Relaxed structures: amorphous SiO2/HfO2 with an oxide layer of 50% Dy and 50% Zr

Each slab has the added oxide between SiO2 below and HfO2 above. Learned potentials melted, quenched and relaxed it. DFT then relaxed only its middle, for up to 12 steps.

A slab (Dy4Hf24O110Si24Zr4), relaxed in r2SCAN:
166
Lattice="10.5 0 0 0 10.5 0 0 0 29" pbc="T T F"
O 6.755 5.609 5.201
O 3.919 6.022 5.191
O 9.316 6.219 5.208
O 10.026 8.776 5.207
O 8.464 3.611 5.375
O 1.366 6.71 5.374
O 8.96 0.891 5.59
Si 8.218 5.173 5.774
Si 10.4 7.28 5.775
O 2.693 2.35 5.888
O 5.055 3.831 5.942
Si 5.292 5.45 5.875
O 0.951 0.298 6.055
Si 9.948 10.167 6.058
Si 2.692 6.386 6.226
Si 8.991 2.382 6.295
O 4.995 1.237 6.582
Si 4.161 2.634 6.56
O 0.071 2.704 6.567
Si 1.38 1.749 6.654
O 3.12 7.67 7.119
O 5.401 6.365 7.242
O 5.299 9.043 7.194
O 2.547 5.173 7.319
O 8.339 5.241 7.394
O 10.437 7.407 7.406
O 8.08 2.36 7.648
O 9.418 9.768 7.556
Si 5.199 0.071 7.709
Si 4.609 7.704 7.777
O 3.86 3.095 8.082
O 1.715 1.569 8.217
O 6.625 0.3 8.416
Si 9.597 8.398 8.406
Si 3.162 4.442 8.646
O 3.906 0.121 8.687
O 8.208 7.57 8.675
Si 8.342 5.941 8.834
Si 7.52 1.544 8.924
Si 2.642 0.872 9.333
O 1.722 4.146 9.393
O 9.854 5.611 9.415
O 4.325 7.742 9.383
O 4.082 5.253 9.66
O 8.744 0.908 9.79
O 7.267 5.472 9.916
O 1.822 6.649 9.921
O 10.238 8.676 9.885
O 6.697 2.452 9.977
Si 0.814 5.327 10.057
O 1.82 10.192 10.059
Si 3.45 6.656 10.25
O 3.063 1.958 10.454
Si 0.689 9.476 10.917
Si 8.655 0.499 11.347
Si 6.98 5.851 11.477
O 0.555 4.891 11.584
O 10.251 0.172 11.677
O 6.343 7.295 11.689
O 7.689 9.768 11.665
O 3.544 6.732 11.828
Zr 6.508 2.782 11.927
Si 3.26 2.189 12.032
O 6.023 4.664 12.008
O 8.261 1.706 12.338
O 8.374 5.733 12.343
O 1.239 8.925 12.334
O 4.826 1.847 12.427
O 2.781 3.601 12.607
O 2.57 0.968 12.851
Zr 6.571 8.758 12.984
O 4.54 9.019 13.315
Zr 1.025 4.287 13.375
Dy 2.739 7.698 13.416
Hf 0.753 0.41 13.624
Si 8.89 6.35 13.772
O 0.49 2.409 13.941
O 10.495 6.3 13.896
O 7.098 3.099 13.969
O 7.983 7.687 14.031
O 6.511 0.156 14.179
Dy 4.219 0.448 14.362
O 9.553 0.14 14.657
O 2.15 5.23 14.849
Zr 7.956 1.202 14.921
O 8.508 5.195 14.927
O 1.963 9.912 14.949
Si 7.304 4.168 15.141
O 4.228 6.887 15.128
O 4.198 2.61 15.182
Hf 3.863 4.392 15.596
O 6.052 5.082 15.642
O 4.851 9.47 16.099
Si 4.092 8.014 16.216
O 7.598 3.028 16.298
O 7.59 0.456 16.872
O 2.598 7.9 16.901
Dy 1.174 9.731 17.026
O 2.527 4.115 17.217
Dy 1.059 6.018 17.152
O 2.519 1.049 17.35
O 10.354 1.008 17.448
O 10.379 7.895 17.393
O 10.394 4.126 17.462
O 4.978 4.229 17.563
O 4.944 7.609 17.604
Hf 6.243 5.993 17.651
Hf 6.299 9.581 17.692
O 5.275 0.915 17.821
Hf 1.209 2.526 17.833
O 7.499 7.55 17.753
Hf 6.354 2.6 17.917
O 7.442 4.703 18.383
Hf 9.159 7.947 18.941
Hf 9.086 0.7 18.985
Hf 3.651 0.789 19.021
O 2.463 6.104 18.972
O 2.522 9.545 19.006
O 7.903 2.353 19.104
Hf 9.199 4.166 19.056
Hf 3.628 4.338 19.091
Hf 3.535 7.845 19.136
O 7.807 9.642 19.122
O 2.522 2.598 19.375
O 10.023 6.05 19.378
O 10.402 2.507 19.532
O 5.08 6.01 19.512
O 5.042 9.476 19.454
O 10.316 9.575 19.511
O 5.068 2.696 19.567
O 3.889 0.801 21.165
O 9.139 0.806 21.163
O 3.893 4.302 21.166
O 9.142 4.307 21.164
O 3.894 7.807 21.168
O 9.146 7.799 21.166
O 1.164 0.801 21.359
O 6.413 0.802 21.362
O 1.167 4.302 21.361
O 6.417 4.303 21.36
O 1.172 7.801 21.359
O 6.419 7.8 21.361
Hf 0.05 2.552 21.646
Hf 5.299 2.553 21.649
Hf 0.052 6.052 21.65
Hf 5.303 6.051 21.65
Hf 0.052 9.55 21.646
Hf 5.3 9.55 21.65
Hf 2.635 0.8 22.748
Hf 7.884 0.802 22.747
Hf 2.635 4.299 22.749
Hf 7.887 4.302 22.749
Hf 7.889 7.801 22.75
Hf 2.638 7.8 22.751
O 3.926 2.551 23.118
O 9.177 2.554 23.115
O 3.929 6.049 23.119
O 9.18 6.051 23.121
O 3.929 9.552 23.123
O 9.179 9.554 23.114
O 1.486 2.549 23.175
O 6.736 2.553 23.177
O 1.488 6.052 23.179
O 6.739 6.051 23.178
O 1.487 9.549 23.175
O 6.738 9.55 23.176

A slab (Dy4Hf24O110Si24Zr4), relaxed in r2SCAN:
166
Lattice="10.5 0 0 0 10.5 0 0 0 29" pbc="T T F"
O 10.116 6.56 5.238
O 10.09 9.16 5.168
O 9.346 1.275 5.252
O 9.196 4.045 5.384
O 2.081 8.043 5.478
Si 0.441 7.893 5.75
O 7.469 5.895 5.918
Si 9.2 10.285 5.944
Si 9.087 5.543 6.029
O 7.614 9.796 6.04
O 4.703 9.292 6.068
O 5.853 1.203 6.234
Si 9.341 2.633 6.173
O 4.55 5.86 6.225
Si 3.198 8.731 6.55
Si 6.062 10.117 6.58
O 5.995 3.833 6.695
Si 6.083 5.442 6.691
O 0.166 2.857 7.075
O 2.293 9.936 7.144
Si 6.465 2.39 7.177
O 8.076 2.392 7.153
O 10.027 10.475 7.349
Si 3.392 6.002 7.426
O 0.282 7.858 7.391
O 1.754 5.787 7.492
O 9.614 5.577 7.606
O 3.493 7.612 7.703
Si 1.002 10.329 8.044
O 6.267 6.156 8.134
Si 0.398 6.431 8.201
O 6.15 9.936 8.196
O 3.85 4.76 8.396
O 1.461 1.271 8.625
Si 0.568 2.601 8.617
O 6.029 2.026 8.695
O 1.526 3.746 9.228
Si 6.306 0.57 9.346
O 0.683 9.455 9.35
O 9.716 2.512 9.52
Si 3.071 4.012 9.685
Si 6.71 6.156 9.738
O 0.31 6.579 9.758
O 7.829 0.602 9.859
O 8.191 6.84 10.015
O 3.737 2.564 10.067
O 6.892 4.62 10.373
Si 8.896 1.602 10.547
O 5.606 6.982 10.518
O 5.299 0.5 10.62
Si 9.603 7.029 10.756
Si 0.312 9.797 10.874
O 3.132 4.843 11.063
Si 4.562 1.82 11.245
O 9.858 0.573 11.325
O 9.854 8.552 11.271
O 1.742 10.264 11.454
O 8.144 2.527 11.7
Si 6.985 3.792 11.773
Dy 3.946 6.765 11.816
O 5.612 2.878 11.929
O 1.887 7.353 11.983
O 9.902 6.166 12.091
O 3.594 1.365 12.491
O 1.271 2.353 12.47
Si 1.936 0.911 12.594
Si 0.787 6.633 12.862
O 7.349 4.657 13.064
Dy 2.747 3.751 13.255
O 4.267 5.357 13.477
O 1.345 5.349 13.669
O 5.072 7.689 13.717
O 8.739 9.545 13.791
O 1.522 0.132 13.92
Dy 8.307 1.314 13.928
O 6.35 0.172 14.147
O 0.358 7.584 14.126
Hf 6.77 8.715 14.211
Si 9.555 8.396 14.636
Si 4.661 6.346 14.711
O 8.313 7.3 14.698
Zr 7.864 5.065 15.07
O 7.901 3.064 15.192
O 9.945 1.474 15.342
O 2.603 4.011 15.435
O 6.017 5.842 15.443
O 9.91 4.807 15.7
O 3.377 6.643 15.662
Dy 4.609 0.099 15.777
O 2.908 1.504 15.785
Zr 1.475 5.657 15.811
Hf 1.185 0.341 15.861
O 6.173 8.787 15.999
O 10.1 9.106 15.965
O 2.768 9.409 16.008
Zr 9.584 2.954 16.737
Hf 2.892 2.948 17.212
O 5.026 1.621 17.331
O 0.925 1.949 17.327
O 7.861 4.526 17.389
O 1.063 7.162 17.404
O 1.437 4.528 17.544
O 8.04 1.944 17.587
O 8.252 7.233 17.642
O 4.58 4.166 17.712
Hf 2.714 8.596 17.841
O 4.627 9.497 17.817
O 8.196 9.76 17.825
O 1.055 9.875 17.824
Hf 6.383 3.089 18.017
Zr 6.585 8.494 17.989
Hf 9.861 8.482 18.028
O 3.147 6.897 18.855
O 2.934 1.727 18.988
O 6.152 6.823 19.005
Hf 8.215 5.737 19.084
Hf 4.639 0.533 19.214
Hf 4.546 5.53 19.233
Hf 1.104 5.705 19.175
Hf 8.207 0.691 19.264
Hf 1.063 0.815 19.279
O 9.87 1.777 19.439
O 9.966 7.005 19.426
O 6.348 1.736 19.521
O 9.878 4.539 19.523
O 6.456 4.392 19.638
O 2.863 9.711 19.647
O 6.382 9.693 19.678
O 9.897 9.732 19.7
O 2.808 4.511 19.759
O 1.125 0.367 21.322
O 4.636 0.362 21.327
O 8.136 0.367 21.324
O 1.12 5.615 21.32
O 4.636 5.612 21.321
O 8.124 5.618 21.323
O 1.125 3.091 21.513
O 4.628 3.086 21.511
O 8.126 3.091 21.515
O 1.131 8.342 21.509
O 4.633 8.339 21.514
O 8.132 8.34 21.52
Hf 2.877 4.205 21.801
Hf 6.377 4.209 21.805
Hf 9.874 4.21 21.803
Hf 2.881 9.458 21.806
Hf 6.384 9.457 21.809
Hf 9.881 9.462 21.806
Hf 1.126 1.625 22.905
Hf 4.629 1.624 22.906
Hf 8.128 1.624 22.906
Hf 1.127 6.875 22.9
Hf 4.63 6.872 22.903
Hf 8.13 6.872 22.907
O 2.878 0.333 23.273
O 6.385 0.334 23.277
O 9.881 0.334 23.28
O 2.877 2.774 23.331
O 6.374 2.775 23.335
O 9.876 2.776 23.333
O 2.878 5.582 23.265
O 6.379 5.582 23.279
O 9.875 5.583 23.275
O 2.878 8.022 23.331
O 6.378 8.024 23.336
O 9.884 8.025 23.333

A slab (Dy4Hf24O110Si24Zr4), relaxed in r2SCAN:
166
Lattice="10.5 0 0 0 10.5 0 0 0 29" pbc="T T F"
O 8.869 8.301 5.232
O 10.175 5.834 5.353
O 0.759 0.532 5.489
O 0.396 3.266 5.535
O 6.502 7.397 5.479
O 6.655 10.052 5.482
O 6.299 2.237 5.618
O 8.28 4 5.633
O 0.887 8.255 5.793
Si 10.03 7.358 5.919
Si 7.415 8.677 5.876
Si 9.808 4.388 6.027
O 5.803 4.938 6.031
Si 6.811 3.659 6.225
Si 0.844 1.93 6.34
Si 6.358 0.833 6.463
Si 0.954 9.727 6.475
Si 6.037 6.415 6.674
O 2.39 1.992 6.903
O 2.43 9.941 7.143
O 4.859 0.7 7.179
O 4.779 7.23 7.316
O 7.738 0.859 7.361
O 10.222 1.77 7.539
O 9.678 7.114 7.483
O 7.6 8.695 7.518
O 10.159 9.803 7.497
Si 3.263 0.778 7.613
O 9.866 4.404 7.642
O 6.827 3.411 7.821
O 7.197 6.24 7.833
Si 9.21 0.554 8.008
Si 8.287 7.394 8.251
O 2.878 5.903 8.383
O 4.265 3.652 8.64
Si 3.914 7.117 8.659
O 1.523 3.807 8.97
Si 5.879 3.605 9.12
O 3.186 0.847 9.223
Si 10.488 4.365 9.162
Si 2.953 4.487 9.185
O 3.007 8.272 9.264
O 8.867 0.194 9.537
O 5.163 7.09 9.751
O 10.411 5.823 9.895
O 7.99 7.294 9.854
O 6.398 4.878 10.025
O 6.24 2.373 10.077
O 9.768 3.3 10.145
Si 6.496 6.457 10.389
O 3.196 4.809 10.737
Si 3.142 0.696 10.837
Si 2.698 8.37 10.865
Zr 9.934 7.462 11.008
O 1.111 8.466 10.955
Si 8.303 0.167 11.059
O 6.637 0.16 11.287
O 3.542 9.674 11.325
O 1.677 1.001 11.392
O 4.278 1.619 11.487
Si 5.893 1.654 11.488
O 8.734 1.547 11.733
Si 9.459 3.018 11.736
O 8.853 9.274 11.692
O 3.318 7.204 11.822
O 6.615 6.71 11.951
Si 3.167 5.598 12.158
O 8.605 4.21 12.358
O 0.269 2.714 12.669
O 6.381 2.395 12.829
O 9.855 7.17 12.84
Si 1.074 1.295 12.908
O 4.405 4.983 13.008
O 1.83 5.287 12.999
Dy 6.67 4.731 13.182
Dy 5.677 8.847 13.157
O 0.147 0.077 13.407
O 4.715 0.039 13.94
O 2.313 1.632 13.886
Hf 9.358 9.092 13.9
O 7.499 9.932 14.013
Dy 3.055 3.722 14.393
Dy 0.299 6.013 14.537
O 5.787 7.428 14.693
Zr 6.426 1.202 14.77
O 0.821 8.135 14.781
O 4.798 2.494 15.023
O 8.861 7.418 15.101
O 7.412 5.059 15.174
Zr 3.56 0.935 15.608
O 2.132 5.276 15.695
O 7.603 2.38 15.89
O 10.133 4.148 15.911
Hf 7.192 6.997 15.955
O 9.738 9.799 15.955
Si 0.736 9.094 16.052
O 2.039 10.055 16.167
O 5.478 0.18 16.253
O 2.471 2.657 16.267
Hf 8.324 4.006 16.706
Hf 1.321 4.184 17.084
O 7.203 8.44 17.481
O 7.492 5.747 17.649
O 0.69 8.457 17.565
O 3.711 0.766 17.922
O 0.389 5.717 17.923
O 3.829 8.62 17.951
Hf 9.046 9.896 18.023
O 0.315 0.519 18.081
O 7.374 0.507 18.063
Zr 5.562 9.834 18.165
Hf 2.157 9.857 18.378
O 8.93 2.992 18.554
O 5.561 3.023 18.931
O 1.88 3.132 18.884
O 9.134 8.392 19.249
Hf 0.367 7.049 19.342
Hf 7.354 7.021 19.316
Hf 0.239 1.956 19.428
Hf 7.234 1.991 19.394
Hf 3.815 2.154 19.37
Hf 3.875 7.253 19.522
O 5.751 8.433 19.616
O 5.517 5.978 19.831
O 2.021 8.478 19.765
O 5.494 0.686 19.856
O 9.067 0.733 19.901
O 2.07 0.788 19.913
O 2.251 5.988 19.851
O 9.077 5.999 19.952
O 0.325 1.889 21.509
O 3.829 1.884 21.509
O 7.333 1.887 21.513
O 0.329 7.139 21.521
O 3.831 7.134 21.518
O 7.336 7.136 21.517
O 0.332 4.612 21.717
O 3.829 4.608 21.707
O 7.334 4.611 21.712
O 0.333 9.859 21.709
O 3.834 9.857 21.703
O 7.337 9.859 21.707
Hf 2.083 0.474 21.989
Hf 5.585 0.475 21.992
Hf 9.084 0.478 21.995
Hf 2.082 5.726 22.005
Hf 5.581 5.725 21.998
Hf 9.083 5.728 22.006
Hf 0.331 3.136 23.099
Hf 3.829 3.136 23.094
Hf 7.331 3.139 23.099
Hf 0.334 8.393 23.104
Hf 3.835 8.39 23.099
Hf 7.336 8.391 23.1
O 2.079 1.843 23.46
O 5.58 1.843 23.465
O 9.081 1.846 23.47
O 2.083 4.285 23.532
O 5.578 4.285 23.522
O 9.081 4.287 23.531
O 2.083 7.097 23.475
O 5.586 7.095 23.47
O 9.083 7.098 23.479
O 2.086 9.54 23.523
O 5.585 9.537 23.521
O 9.085 9.542 23.527

A slab (Dy4Hf24O110Si24Zr4), relaxed in r2SCAN:
166
Lattice="10.5 0 0 0 10.5 0 0 0 29" pbc="T T F"
O 4.819 0.511 5.187
O 5.513 8.206 5.339
O 2.461 5.691 5.351
O 10.147 10.12 5.427
O 2.208 0.648 5.515
O 3.628 3.132 5.541
O 5.112 5.533 5.528
O 7.657 6.452 5.492
O 1.726 8.403 5.454
O 7.354 10.024 5.455
O 10.402 6.494 5.721
Si 5.764 9.775 5.782
Si 3.611 1.467 5.864
Si 6.106 6.777 5.931
Si 1.202 9.896 5.934
Si 3.704 4.766 5.954
Si 1.471 6.856 5.989
Si 8.765 9.824 6.272
Si 8.962 6.721 6.463
O 8.879 8.307 6.868
O 5.441 9.821 7.389
O 8.666 0.412 7.461
O 3.866 1.414 7.464
O 6.324 6.992 7.536
O 1.096 9.805 7.538
O 8.414 3.063 7.609
O 3.632 4.993 7.574
O 1.766 6.825 7.598
O 8.94 5.704 7.743
Si 5.03 0.634 8.281
O 6.371 1.542 8.331
Si 7.987 1.631 8.258
Si 3.048 6.274 8.419
Si 8.961 4.293 8.539
O 4.09 7.516 8.617
O 0.04 3.918 8.9
Si 5.64 7.245 8.914
Si 0.962 10.159 9.131
O 0.863 1.3 9.32
O 6.391 8.491 9.586
O 10.193 9.421 9.721
O 4.419 0.896 9.773
O 8.535 1.491 9.781
Si 1.024 2.85 9.787
O 7.894 4.457 9.815
O 5.709 5.912 9.76
O 2.681 3.003 9.864
O 2.484 5.838 9.872
O 2.27 9.52 9.956
O 5.354 3.429 10.206
Si 4.112 2.392 10.427
Si 6.394 4.643 10.49
O 6.698 0.007 11.052
Si 6.108 9.038 11.088
Si 7.978 1.042 11.237
Si 1.764 6.278 11.249
O 0.202 6.574 11.222
Dy 9.317 8.257 11.188
O 0.546 3.176 11.322
O 4.553 9.001 11.39
Si 2.933 9.099 11.373
O 2.58 7.559 11.877
O 7.001 7.912 11.928
O 4.07 2.12 12.028
O 7.462 2.314 12.025
O 6.305 5.218 12.03
O 8.948 0.038 12.097
O 2.106 5.091 12.384
O 2.483 10.096 12.538
Si 0.98 3.892 12.71
Si 6.66 6.559 12.93
O 9.638 8.293 13.285
Hf 2.971 1.27 13.471
O 10.377 4.577 13.63
O 8.015 6.178 13.634
O 1.564 2.691 13.664
Dy 6.348 1.874 13.792
O 5.497 7.145 13.894
O 6.445 10.173 14.024
Hf 8.671 9.956 14.1
Zr 9.903 6.464 14.226
Dy 3.373 6.551 14.335
O 1.294 7.289 14.726
O 4.371 1.639 14.773
O 8.364 1.423 14.878
O 10.48 10.267 14.916
O 2.244 0.503 15.254
O 4.2 4.816 15.26
O 6.524 3.319 15.423
O 3.635 8.512 15.368
O 7.875 8.601 15.359
Hf 5.695 8.914 15.491
Dy 0.374 1.899 15.583
Hf 1.45 9.074 15.712
O 9.476 6.287 16.137
Si 5.298 4.134 16.213
Hf 8.021 2.487 16.63
Zr 3.591 1.144 16.742
O 9.642 3.635 16.707
O 5.362 10.425 16.817
O 10.302 8.662 17.008
O 6.163 5.13 17.123
Hf 8.421 7.782 17.141
O 1.81 2.337 17.16
O 4.6 2.934 17.16
O 6.351 7.956 17.247
O 9.562 1.126 17.274
O 1.824 9.962 17.546
O 1.363 5.922 17.623
Hf 10.088 5.184 17.881
O 6.958 2.361 18.164
Hf 10.122 10.168 18.346
O 8.478 6.245 18.499
O 8.294 9.394 18.489
O 4.197 6.36 18.704
O 4.224 9.058 18.834
Hf 6.131 9.519 18.839
O 3.493 1.249 18.885
Zr 6.145 6.063 18.926
Zr 1.864 2.592 19.199
Hf 5.242 2.565 19.201
Hf 2.456 5.89 19.289
O 3.301 3.903 19.392
Hf 2.544 9.569 19.429
O 0.634 4.285 19.56
O 0.876 0.652 19.728
O 1.51 7.844 19.689
O 5.897 0.748 19.844
O 5.991 4.294 19.856
O 6.282 7.841 19.876
O 2.193 2.528 21.461
O 7.446 2.528 21.479
O 2.189 6.027 21.46
O 7.441 6.032 21.478
O 2.195 9.541 21.462
O 7.45 9.538 21.479
O 4.92 2.53 21.671
O 10.164 2.528 21.665
O 4.916 6.032 21.665
O 10.161 6.027 21.662
O 4.921 9.533 21.67
O 10.167 9.53 21.667
Hf 0.781 0.78 21.947
Hf 0.777 4.278 21.945
Hf 0.776 7.779 21.943
Hf 6.035 0.781 21.964
Hf 6.031 4.281 21.961
Hf 6.031 7.781 21.962
Hf 3.439 6.03 23.049
Hf 3.443 9.533 23.05
Hf 3.441 2.53 23.052
Hf 8.698 2.526 23.062
Hf 8.695 6.026 23.061
Hf 8.7 9.528 23.062
O 2.15 0.785 23.423
O 7.404 0.78 23.441
O 2.146 4.281 23.418
O 7.4 4.279 23.435
O 2.147 7.782 23.413
O 7.401 7.781 23.435
O 4.59 0.78 23.484
O 9.847 0.777 23.482
O 4.586 4.283 23.479
O 9.843 4.277 23.48
O 4.586 7.78 23.48
O 9.843 7.774 23.477

A slab (Dy4Hf24O110Si24Zr4), relaxed in r2SCAN:
166
Lattice="10.5 0 0 0 10.5 0 0 0 29" pbc="T T F"
O 3.666 2.724 5.242
O 3.032 5.545 5.165
O 1.016 7.548 5.2
O 10.329 9.98 5.391
O 8.821 7.913 5.466
O 4.324 0.111 5.627
O 6.169 8.656 5.59
O 1.853 0.997 5.773
O 6.963 6.157 5.83
Si 2.386 6.914 5.847
O 3.54 8.05 5.828
O 9.912 2.078 5.887
Si 3.625 4.202 5.932
Si 10.304 8.427 5.869
Si 3.38 1.358 6.094
Si 7.364 7.682 6.134
Si 0.332 0.782 6.209
Si 4.714 9.126 6.171
O 7.902 3.769 6.319
O 5.187 4.408 6.299
O 10.488 4.592 6.611
Si 6.7 4.818 6.676
Si 9.413 3.357 6.754
O 2.556 3.998 7.155
O 1.871 6.428 7.331
O 10.494 8.426 7.499
Si 1.29 4.928 7.567
O 3.558 1.579 7.701
O 7.48 7.823 7.733
O 0.295 0.471 7.812
O 4.841 9.188 7.773
O 9.469 2.91 8.315
O 6.757 5.049 8.287
Si 10.331 9.633 8.588
O 4.723 3.605 8.915
O 8.786 9.689 8.989
O 0.944 4.502 9.116
Si 3.911 2.138 9.161
Si 7.755 8.466 9.175
Si 4.972 9.56 9.367
Si 5.746 4.749 9.465
Si 10.057 3.674 9.619
O 4.659 0.667 9.794
O 6.498 9.272 9.771
O 5.066 6.148 9.933
O 0.654 9.36 9.94
O 8.162 7.21 10.085
O 2.785 2.463 10.213
O 9.212 4.867 10.28
O 4.208 8.569 10.446
O 6.594 4.099 10.643
O 10.234 2.505 10.684
Si 9.156 6.311 11.009
O 0.153 6.995 10.969
Si 4.822 7.194 11.22
Si 0.177 8.602 11.312
Dy 2.686 4.343 11.385
O 9.178 8.957 11.818
Si 6.073 3.528 12.047
O 4.467 3.27 12.093
O 3.807 6.285 12.121
O 6.616 1.999 12.178
O 6.05 7.555 12.242
Si 0.002 2.526 12.303
Dy 4.607 0.942 12.361
O 1.267 8.98 12.427
O 1.096 3.683 12.53
O 8.689 6.203 12.547
O 0.521 1.039 12.638
O 9.101 2.853 13.111
O 6.602 4.496 13.181
Zr 7.87 8.682 13.321
Si 1.39 10.342 13.291
O 2.919 0.299 13.412
O 6.145 10.194 13.493
O 8.668 0.093 13.836
Hf 7.402 1.631 14.019
Zr 8.577 4.744 14.074
Dy 5.205 6.203 14.057
O 5.267 1.859 14.67
O 9.307 8.248 14.732
O 0.844 10.111 14.819
O 4.453 4.514 14.998
O 10.335 4.917 14.984
O 7.39 6.071 15.103
O 4.581 8.036 15.107
O 7.7 3.196 15.281
O 2.887 2.499 15.532
Si 4.411 3.027 15.524
O 7.144 8.752 15.475
Zr 5.413 9.832 15.51
Hf 9.338 10.132 15.666
O 2.013 6.489 15.873
O 7.374 0.736 15.976
Hf 1.94 0.912 16.115
Si 0.738 5.57 16.161
O 3.519 10.257 16.193
O 10.324 1.339 16.315
Hf 8.148 7.297 16.458
O 10.101 6.659 16.801
Dy 3.24 8.062 16.913
O 5.117 3.073 17.088
Zr 7.262 2.439 17.168
O 0.994 4.442 17.388
O 5.259 9.044 17.54
O 9.119 9.064 17.514
O 8.753 3.789 17.691
O 1.515 9.448 17.704
O 1.814 1.709 17.956
Hf 10.366 2.411 18.131
O 7.675 6.446 18.203
O 8.565 1.356 18.264
Hf 0.339 7.802 18.345
O 6.076 1.247 18.58
O 2.116 6.834 18.574
Hf 4.896 2.835 19.167
Hf 5.185 10.052 19.242
Hf 8.52 5.037 19.253
Hf 1.557 5.064 19.3
Hf 8.789 10.21 19.336
Hf 1.944 0.179 19.371
O 3.757 1.177 19.523
O 10.255 6.211 19.455
O 0.035 0.95 19.558
O 6.77 3.74 19.64
O 3.269 3.933 19.689
O 10.425 3.731 19.769
O 3.369 9.156 19.755
O 7.007 9.311 19.802
O 10.345 8.976 19.86
O 1.627 5.047 21.442
O 5.136 5.047 21.438
O 8.632 5.046 21.441
O 1.63 10.3 21.441
O 5.138 10.302 21.436
O 8.64 10.296 21.445
O 1.631 2.522 21.63
O 5.134 2.525 21.631
O 8.631 2.518 21.63
O 1.635 7.775 21.633
O 5.139 7.777 21.621
O 8.641 7.772 21.633
Hf 3.381 3.643 21.923
Hf 6.885 3.643 21.925
Hf 10.38 3.641 21.923
Hf 3.388 8.894 21.919
Hf 6.891 8.894 21.92
Hf 10.388 8.895 21.93
Hf 1.633 1.058 23.022
Hf 5.135 1.06 23.02
Hf 8.633 1.058 23.026
Hf 1.632 6.309 23.022
Hf 5.135 6.312 23.015
Hf 8.634 6.307 23.023
O 3.383 5.022 23.387
O 6.885 5.021 23.393
O 10.382 5.018 23.393
O 3.388 7.461 23.444
O 6.883 7.462 23.445
O 3.389 10.27 23.387
O 6.885 10.271 23.389
O 10.388 10.269 23.402
O 3.382 2.211 23.45
O 6.883 2.212 23.454
O 10.382 2.21 23.451
O 10.385 7.46 23.458
